Relaxed structures: amorphous Ge25As17Se44Te14

A learned potential made each cell by melting and quenching, and DFT then relaxed it at 0 K.

A cell of the glass, with its volume free (As16Ge24Se43Te14), relaxed in r2SCAN+rVV10:
97
Lattice="14.333 0 0 0 14.333 0 0 0 14.333" pbc="T T T"
As 7.148 4.267 0.028
Se 10.649 3.994 0.082
Te 9.457 10.601 0.217
Ge 12.672 8.406 0.435
Ge 0.573 3.107 0.627
Se 0.32 7.013 0.576
Ge 8.956 8.067 0.578
Te 4.896 1.63 0.8
Te 4.546 7.084 0.813
As 8.92 0.468 1.317
Se 12.868 10.671 1.317
Ge 0.873 10.764 1.336
Se 1.838 12.897 1.263
Se 10.987 7.288 1.693
As 14.058 5.123 1.967
Te 7.008 6.951 2.049
As 7.243 13.043 2.037
Se 5.081 10.842 2.198
Se 11.095 14.198 2.159
Se 1.811 1.836 2.264
Ge 8.995 11.452 2.648
Ge 3.832 8.858 2.719
As 0.388 14.291 2.652
Se 8.458 2.375 2.783
Ge 6.092 2.327 2.999
Se 1.854 5.256 3.114
Se 1.588 9.664 3.387
Se 5.5 4.451 3.896
As 10.653 12.728 3.998
Ge 14.128 7.677 4.053
Se 8.403 9.651 4.062
Ge 6.103 10.242 4.269
Ge 6.96 13.565 4.405
Se 5.23 0.842 4.624
Te 12.979 1.99 4.59
As 1.63 13.778 4.821
Te 9.313 5.625 4.852
Se 4.75 8.4 4.884
Se 12.116 8.818 4.914
As 12.86 4.493 5.09
Ge 0.953 4.851 5.315
As 13.97 12.392 5.376
Se 9.131 13.979 5.364
Ge 7.134 4.542 5.673
Se 5.895 11.975 5.832
Se 1.088 7.1 6.273
As 0.662 1.104 6.392
Te 2.419 3.066 6.491
Se 7.612 2.468 6.741
Se 0.558 10.709 6.903
Ge 12.674 9.774 6.989
Se 5.763 5.848 7.126
As 10.577 6.543 7.181
Se 8.139 8.965 7.447
Se 11.198 11.595 7.352
Te 12.439 4.647 7.69
As 13.073 13.094 7.665
Se 11.722 0.777 7.873
Te 2.676 13.623 8.021
As 5.719 2.746 8.209
Ge 7.403 6.928 8.429
Ge 14.25 6.758 8.626
Se 12.292 8.372 8.839
Ge 4.665 0.574 8.926
Se 9.262 5.541 8.919
Se 8.551 13.406 9.028
Se 5.322 11.106 9.255
Ge 7.224 9.766 9.537
Te 2.59 5.042 9.795
Ge 6.271 13.242 9.755
Se 7.279 2.746 10.012
Ge 12.568 0.909 10.103
Te 1.585 9.181 10.066
Se 0.53 1.638 10.156
Se 6.21 7.748 10.275
As 12.361 12.808 10.771
Se 10.862 2.313 10.965
Se 9.059 10.225 10.982
Se 3.834 1.38 11.066
Ge 8.78 12.575 11.242
Ge 0.896 3.711 11.312
Te 2.548 7.099 11.633
Ge 5.708 2.627 11.774
Se 13.336 5.048 11.833
Se 0.06 12.487 11.987
Ge 0.138 10.097 12.089
Se 6.66 13.148 12.134
Se 12.448 8.805 12.406
Te 5.45 5.127 12.523
Se 9.092 7.188 12.697
Ge 12.108 3.216 12.761
As 9.004 4.789 12.835
Te 10.729 13.319 12.762
Se 2.217 3.604 13.317
As 7.042 1.848 13.644
Se 1.876 9.779 13.735
Se 13.345 1.581 13.973

A cell of the glass, with its volume free (As18Ge26Se45Te14), relaxed in r2SCAN+rVV10:
103
Lattice="14.7102 0 0 0 14.7102 0 0 0 14.7102" pbc="T T T"
As 0.9 6.934 0.043
As 1.98 11.133 0.153
Te 4.654 8.057 0.718
Se 4.117 14.479 1.079
Te 9.692 2.767 1.248
Te 0.555 0.191 1.349
As 12.636 10.724 1.277
Ge 1.527 2.633 1.562
As 10.447 13.3 1.581
As 14.402 4.256 1.78
Ge 7.104 12.477 1.955
As 13.193 8.556 2.346
Ge 9.262 0.57 2.601
Te 5.715 5.058 2.552
Se 6.905 0.046 2.651
Se 9.166 11.524 2.675
Te 0.932 9.276 2.786
Se 14.151 11.861 2.795
Se 5.263 11.252 2.885
Te 12.46 13.988 3.097
Se 8.162 8.236 3.226
Se 13.079 2.92 3.279
Se 2.657 2.7 3.624
Ge 2.95 5.159 3.747
Se 10.854 5.761 3.67
Te 6.035 2.767 4.004
Ge 6.5 6.895 4.299
As 8.511 3.527 4.466
Te 11.957 9.609 4.492
Ge 10.106 7.833 4.603
Ge 12.723 4.759 4.764
Te 4.415 8.413 4.77
Se 14.705 6.116 4.891
Ge 5.26 12.295 5.039
Se 4.301 14.469 5
Te 9.735 1.256 5.08
Se 7.603 11.979 5.627
Se 0.501 13.021 5.814
Se 3.782 4.697 6.066
Te 11.367 13.075 6.078
Ge 7.45 6.21 6.529
Se 3.694 11.294 6.535
Ge 2.72 13.506 6.55
As 13.514 14.587 6.662
Se 1.049 2.475 6.836
Se 12.056 3.854 6.843
Se 8.237 4.024 6.847
Ge 3.838 6.888 6.792
Se 9.243 7.816 6.874
Ge 6.926 9.598 7.086
Ge 0.08 6.302 7.295
Se 12.994 7.821 7.638
Ge 14.171 3.929 7.912
Ge 8.001 12.697 7.9
Se 1.922 7.682 7.952
Se 6.67 14.624 8.107
Te 5.894 6.99 8.49
As 10.383 13.114 8.56
Se 3.168 14.372 8.717
Se 10.381 0.817 8.884
Ge 1.893 1.637 8.894
Se 13.573 13.912 8.98
Se 7.389 10.777 9.164
Ge 8.171 0.815 9.695
Ge 14.598 1.05 10.049
Ge 12.494 7.769 9.953
Se 6.973 2.814 10.091
Se 13.561 3.23 10.109
Se 10.973 9.578 10.078
Te 3.247 3.152 10.581
As 9.114 6.403 10.556
Se 11.419 5.823 10.814
Se 14.609 8.072 10.999
As 1.549 5.186 11.056
Ge 8.384 4.19 11.405
Se 8.129 13.953 11.508
Se 3.509 6.515 11.707
As 10.433 13.226 11.797
Se 4.617 14.357 12.037
Se 10.291 3.007 12.129
Se 6.865 8.575 12.107
Se 0.325 0.254 12.151
Ge 11.551 10.184 12.321
Se 13.426 11.693 12.258
Se 2.513 10.088 12.679
Ge 2.642 1.114 12.786
As 8.441 6.976 12.93
Se 7.039 4.992 13.169
Se 9.694 11.358 13.189
Ge 14.19 8.361 13.36
Te 11.52 0.21 13.529
Ge 0.962 4.83 13.488
Se 5.35 11.401 13.467
Ge 2.84 7.883 13.571
As 9.252 1.495 13.686
Se 11.818 8.235 13.697
As 5.776 0.226 14.068
Se 13.628 3.794 14.216
Ge 14.363 10.661 14.225
As 7.12 12.81 14.228
As 6.563 9.494 14.29
As 2.304 13.792 14.429
Se 2.847 3.778 14.617

A cell of the glass, with its volume free (As16Ge24Se43Te14), relaxed in r2SCAN+rVV10:
97
Lattice="14.3145 0 0 0 14.3145 0 0 0 14.3145" pbc="T T T"
As 12.161 8.947 0.196
Ge 3.964 7.996 0.401
Te 0.417 11.3 0.368
Te 10.408 12.056 0.45
Se 6.89 12.006 1.065
Te 6.138 1.38 1.244
Se 6.12 8.421 1.343
Se 2.547 0.608 1.393
As 13.145 0.725 1.487
Ge 0.779 2.171 1.456
As 12.158 6.85 1.537
Se 9.537 1.614 1.854
Se 4.379 4.409 1.927
Te 9.153 4.693 2.024
Se 2.305 7.652 2.046
As 11.121 10.117 2.142
As 9.836 7.252 2.397
As 11.678 2.432 2.626
Ge 6.202 13.575 2.714
As 6.205 6.92 3.203
Te 12.809 11.696 3.378
As 9.699 14.012 3.38
Se 0.693 3.425 3.479
Ge 2.889 0.208 3.712
Se 4.245 12.594 3.7
Ge 2.999 3.815 3.781
Ge 3.845 7.305 3.846
As 0.602 10.306 4.161
Se 14.256 7.949 4.254
Se 7.686 10.355 4.317
As 9.242 4.287 4.591
Se 7.574 14.114 4.576
Se 4.11 1.97 4.789
Te 11.352 1.076 4.893
Te 10.303 6.695 4.92
Te 0.632 13.955 4.893
As 6.534 8.444 5.223
Se 4.186 9.191 5.235
Se 3.055 5.595 5.328
Se 7.001 4.73 5.546
Ge 14.263 9.241 6.267
Ge 8.153 11.134 6.529
Se 10.145 12.441 6.476
As 1.627 12.326 6.76
Se 13.72 5.754 7.182
Se 12.091 9.155 7.175
Se 7.975 1.862 7.314
As 6.531 12.718 7.486
Se 0.05 2.106 7.638
Se 10.346 4.732 7.587
Ge 7.953 4.23 7.668
Se 1.723 8.87 7.819
Se 3.186 13.844 7.783
Te 5.174 6.961 8.084
Se 8.681 9.373 8.073
Se 13.918 12.6 8.065
As 3.583 3.118 8.399
Ge 12.435 7.256 8.725
Te 4.954 11.053 8.69
Ge 1.982 1.329 8.752
Ge 0.079 4.201 8.779
As 10.436 12.391 8.862
Ge 6.517 9.01 9.006
Se 11.366 0.316 9.051
Ge 9.154 1.166 9.234
As 6.258 5.011 9.366
Se 5.163 1.708 9.62
Ge 0.056 8.645 9.584
Se 2.256 4.677 9.749
Te 7.912 13.179 9.85
Ge 10.654 4.412 9.903
Ge 14.159 11.078 9.93
Se 12.883 4.153 10.695
Se 9.883 6.638 10.687
Se 1.894 11.727 10.922
Se 9.161 2.85 10.959
Se 1.638 1.049 11.109
Ge 7.44 6.3 11.099
Se 6.778 8.555 11.329
Se 12.203 11.373 11.334
Ge 3.958 1.14 11.595
Se 0.779 8.082 11.8
Se 4.774 13.366 12.408
Se 4.802 3.06 12.733
Ge 1.626 10.148 12.655
Te 8.947 14.266 12.716
Se 3.77 6.335 12.995
Te 12.787 0.698 13.228
Ge 9.873 6.519 13.161
Te 7.587 5.285 13.498
Ge 12.679 12.393 13.451
Se 3.828 10.061 13.583
Se 9.845 8.82 13.657
Ge 6.693 13.857 13.823
Se 1.022 3.705 13.94
Se 11.804 5.415 13.922
Ge 3.295 4.299 14.125

A cell of the glass, with its volume free (As18Ge26Se45Te14), relaxed in r2SCAN+rVV10:
103
Lattice="14.587 0 0 0 14.587 0 0 0 14.587" pbc="T T T"
Te 10.625 0.726 0.196
As 1.331 3.806 0.155
Ge 13.446 3.328 0.311
Ge 5.29 6.181 0.387
Se 7.002 11.12 0.55
Se 12.436 5.389 1.068
Se 1.892 0.46 1.288
As 11.792 11.707 1.428
Te 3.83 7.989 1.517
As 10.606 9.225 1.506
As 4.246 0.769 1.641
Se 5.21 4.152 1.569
Ge 1.403 11.408 1.711
Ge 12.858 1.26 1.794
Ge 10.544 4.14 1.77
Ge 8.602 7.556 1.903
Te 0.148 9.13 1.941
Ge 8.699 10.684 2.204
Se 1.243 4.981 2.256
Se 9.856 12.754 2.438
Se 3.662 11.206 2.517
Ge 3.473 4.858 3.074
Se 14.478 12.664 3.094
Se 11.18 2.35 3.183
Ge 4.413 13.373 3.185
Te 8.984 5.453 3.376
Te 7.145 9.028 3.525
Ge 1.24 14.565 3.521
Se 7 1.932 3.616
Se 3.991 6.976 3.925
Se 0.118 1.994 4.112
Se 6.491 12.716 4.267
Ge 13.833 9.259 4.442
Se 3.373 3.196 4.748
As 10.547 8.504 4.73
Se 11.858 10.574 4.837
Te 12.707 6.959 4.85
Se 3.011 14.1 4.981
Ge 7.222 0.184 5.218
Ge 5.652 2.979 5.308
Se 1.219 9.879 5.616
As 9.602 2.801 5.857
Ge 13.65 1.46 6.202
Se 6.67 4.831 6.297
Te 12.962 13.537 6.268
Te 9.543 0.197 6.398
Te 12.044 3.508 6.581
Se 5.474 1.016 6.72
Te 4.372 10.545 6.948
Se 8.857 11.037 6.989
Se 7.51 7.915 7.068
As 9.741 8.814 7.133
As 0.649 12.952 7.545
Se 0.871 1.893 7.735
As 0.274 10.476 7.744
As 8.075 3.456 7.799
Ge 6.853 10.038 8.293
Se 6.819 13.21 8.572
Se 9.469 5.2 8.704
Ge 2.581 10.085 8.719
Se 13.489 7.287 8.758
Se 5.591 6.714 9.203
Ge 6.063 0.929 9.278
Se 12.122 1.725 9.386
Se 2.548 7.769 9.399
Se 3.616 3.639 9.614
Ge 14.378 1 9.653
Se 10.703 12.643 9.836
Se 14.464 13.226 9.808
Se 3.827 14.525 9.755
Ge 7.734 6.146 10.059
Te 11.187 7.94 10.051
Ge 8.446 13.276 10.26
Ge 0.445 7.549 10.45
Se 8.446 8.308 10.72
Se 3.058 11.435 10.661
Ge 11.105 0.179 10.886
Ge 4.853 5.203 10.871
Ge 3.178 1.762 11.022
Se 8.84 0.883 11.125
Se 0.481 5.378 11.484
Se 6.993 4.467 11.628
Se 0.887 1.65 11.703
Se 7.237 11.946 11.879
Se 14.512 9.223 12.082
Ge 2.013 10.252 12.421
As 12.72 2.992 12.515
Se 10.434 3.747 12.477
Te 11.549 7.244 12.759
As 12.427 0.548 12.929
Te 4.194 8.723 12.911
As 3.762 6.154 12.982
Ge 7.591 9.114 13.006
Se 4.36 2.132 13.05
Te 11.505 11.596 13.424
As 1.261 6.022 13.615
As 10.195 9.319 13.667
As 8.234 12.809 13.909
Se 1.622 12.06 13.956
As 4.723 14.466 13.956
Se 7.024 0.265 14.449
As 9.339 3.048 14.449
Se 7.606 6.66 14.394

A cell of the glass, with its volume free (As16Ge24Se43Te14), relaxed in r2SCAN+rVV10:
97
Lattice="14.4257 0 0 0 14.4257 0 0 0 14.4257" pbc="T T T"
Te 7.802 13.039 0.15
Ge 2.955 8.701 0.273
As 6.729 10.642 0.347
Te 5.56 3.65 0.408
Te 10.612 3.44 0.544
Se 4.31 11.143 1.027
Se 13.159 5.865 1.283
Se 5.85 7.724 1.315
Se 0.121 12.503 1.554
Ge 12.287 13.357 1.764
Ge 0.979 6.457 1.931
As 0.096 2.947 1.997
Te 3.26 1.172 2.177
Se 1.543 8.732 2.272
Te 10.972 11.226 2.323
Ge 12.098 2.622 2.372
Se 8.771 5.675 2.515
Se 7.628 10.317 2.548
As 8.707 12.514 2.579
As 0.791 0.755 2.931
Se 8.221 1.911 3.242
Ge 6.651 6.448 3.218
Se 11.792 0.491 3.471
Se 1.528 4.941 3.744
Se 4.975 4.962 3.712
Se 6.034 13.401 3.809
Ge 9.111 3.929 4.109
Se 11.528 4.176 4.205
Ge 4.062 0.171 4.408
Ge 7.055 0.765 4.991
Se 0.822 1.616 5.207
Se 13.543 12.631 5.204
Te 6.798 8.056 5.329
Se 2.705 12.86 5.276
Ge 1.566 6.256 5.72
Se 13.737 6.953 5.685
Se 3.221 7.891 5.812
Se 5.085 1.728 5.923
Ge 4.91 6.043 6.002
Se 8.165 4.477 6.225
As 9.021 6.737 6.161
Ge 12.983 3.699 6.362
As 0.817 13.934 6.373
Se 8.524 14.232 6.595
Se 11.612 9.463 6.947
Se 11.936 1.534 7.036
Se 2.159 4.361 7.117
Ge 13.141 11.273 7.102
As 6.967 12.495 7.171
Se 0.642 9.909 7.392
As 9.011 11.137 7.565
As 13.533 8.096 7.797
Se 11.621 5.026 8.042
Se 5.481 9.421 8.408
Se 8.737 7.171 8.51
Ge 11.004 2.857 8.719
Te 5.573 4.757 8.778
Ge 7.849 9.373 8.828
Se 3.376 1.123 8.983
Se 8.65 2.435 9.075
Te 12.659 12.815 9.118
Ge 3.021 5.227 9.215
Te 2.116 7.646 9.439
Se 6.155 13.236 9.359
Te 2.331 11.731 9.524
As 1.283 2.259 9.557
Ge 10.262 11.918 9.589
Ge 4.876 11.285 9.768
Ge 2.696 14.026 10.662
As 10.635 9.805 10.823
Se 0.577 0.539 11.123
Ge 9.367 1.343 11.088
Te 11.836 2.239 11.11
Se 2.272 3.896 11.067
Se 8.275 9.374 11.16
Se 9.214 13.347 11.23
Ge 6.193 4.626 11.264
Te 0.103 7.909 11.495
Te 13.1 5.567 11.566
As 8.66 4.592 11.723
Se 5.194 10.44 11.995
Se 5.167 6.576 12.161
As 5.68 2.523 12.481
As 12.358 12.645 12.586
Se 3.952 14.06 12.738
As 8.163 2.416 12.994
Se 1.62 10.528 13.012
As 10.772 10.772 13.128
Ge 3.685 11.776 13.24
Se 8.663 6.21 13.497
Ge 14.289 4.896 13.807
Te 12.675 9.12 14.006
Ge 13.989 11.38 13.992
Se 0.038 2.516 14.059
Ge 6.376 6.047 14.114
Se 11.67 14.337 14.125
Se 2.081 5.77 14.337

A cell of the glass, with its volume free (As18Ge26Se45Te14), relaxed in r2SCAN+rVV10:
103
Lattice="14.5369 0 0 0 14.5369 0 0 0 14.5369" pbc="T T T"
Ge 12.623 7.736 0.296
Se 14.105 0.052 0.403
Se 13.809 9.948 0.518
Ge 7.448 2.441 0.555
Ge 3.203 13.25 0.674
Se 7.832 0.139 1.007
Se 5.365 12.239 1.057
Se 9.154 3.833 1.29
Se 10.433 8.325 1.312
Ge 11.077 2.219 1.4
Ge 1.824 7.877 1.564
Se 5.594 3.353 1.759
Ge 10.748 10.614 1.799
Ge 4.533 1.267 2.089
Se 3.529 6.269 2.067
Ge 4.837 9.862 2.159
Se 2.361 10.073 2.279
Te 1.032 3.192 2.518
As 13.109 11.057 2.464
As 6.218 14.005 2.637
Te 14.136 7.033 2.826
Se 2.074 13.361 2.78
Se 8.625 11.188 2.86
Se 11.641 3.66 3.349
Se 13.551 0.086 3.75
As 8.773 6.457 3.697
Se 9.825 0.375 3.763
As 2.698 0.968 3.788
Se 6.605 7.378 3.847
Ge 13.539 2.479 4.031
Te 13.667 9.246 4.337
Se 5.249 11.058 4.333
As 10.313 8.249 4.529
Se 6.906 2.221 4.767
Se 2.896 7.867 4.969
Ge 9.092 11.623 5.135
Ge 11.673 14.338 5.106
Se 11.443 11.975 5.491
Ge 8.45 0.653 5.644
As 9.084 4.997 5.728
Se 4.102 14.388 5.698
Ge 3.905 9.839 5.755
Se 3.853 3.897 5.864
Te 11.368 6.356 5.991
Ge 6.825 7.924 6.142
Se 7.53 13.054 6.218
Ge 5.065 1.893 6.285
As 13.231 2.975 6.437
Te 9.002 9.401 6.599
Se 0.715 5.716 6.792
Se 2.157 11.136 6.762
As 11.918 1.002 7.262
Te 0.772 1.662 7.289
Se 7.481 5.952 7.256
As 2.505 7.295 7.302
Se 9.598 1.54 7.543
Ge 2.107 3.908 7.56
Se 5.266 9.04 7.575
As 0.926 9.335 7.722
Te 13.327 12.341 8.278
Se 5.904 1.822 8.52
As 5.224 14.076 8.898
Te 11.658 10.367 9.132
Te 9.714 4.34 9.511
As 7.827 11.445 9.579
As 2.646 3.912 9.985
Se 8.316 7.986 10.046
Se 11.495 6.065 10.091
As 3.921 10.765 10.053
Te 3.683 6.281 10.165
As 13.259 2.667 10.272
Te 1.459 9.822 10.333
Se 3.435 0.055 10.419
As 0.393 12.511 10.356
As 10.073 11.975 10.491
As 7.157 13.666 10.499
Te 0.283 4.723 10.798
Se 0.156 0.939 11.219
Ge 7.172 9.736 11.235
Ge 10.044 7.293 11.532
Se 4.872 9.192 11.634
Ge 3.879 12.626 11.704
Ge 5.576 5.084 11.877
Ge 9.534 3.853 12.075
Se 13.356 12.029 12.081
Ge 11.771 2.827 12.3
Se 11.647 8.872 12.371
Se 11.039 0.562 12.541
Te 7.496 2.272 12.469
Se 6.085 13.037 12.523
Ge 10.094 10.701 12.668
Ge 13.269 14.329 12.788
Se 3.646 4.028 13.178
Se 9.34 5.905 13.308
Se 8.066 9.744 13.412
Se 2.308 12.007 13.399
Se 5.814 6.878 13.644
Se 1.743 7.492 13.748
Ge 3.674 6.118 14.229
Te 12.779 3.868 14.434
Se 10.702 12.142 14.441
Se 3.627 0.882 14.456
Ge 0.569 2.303 14.456
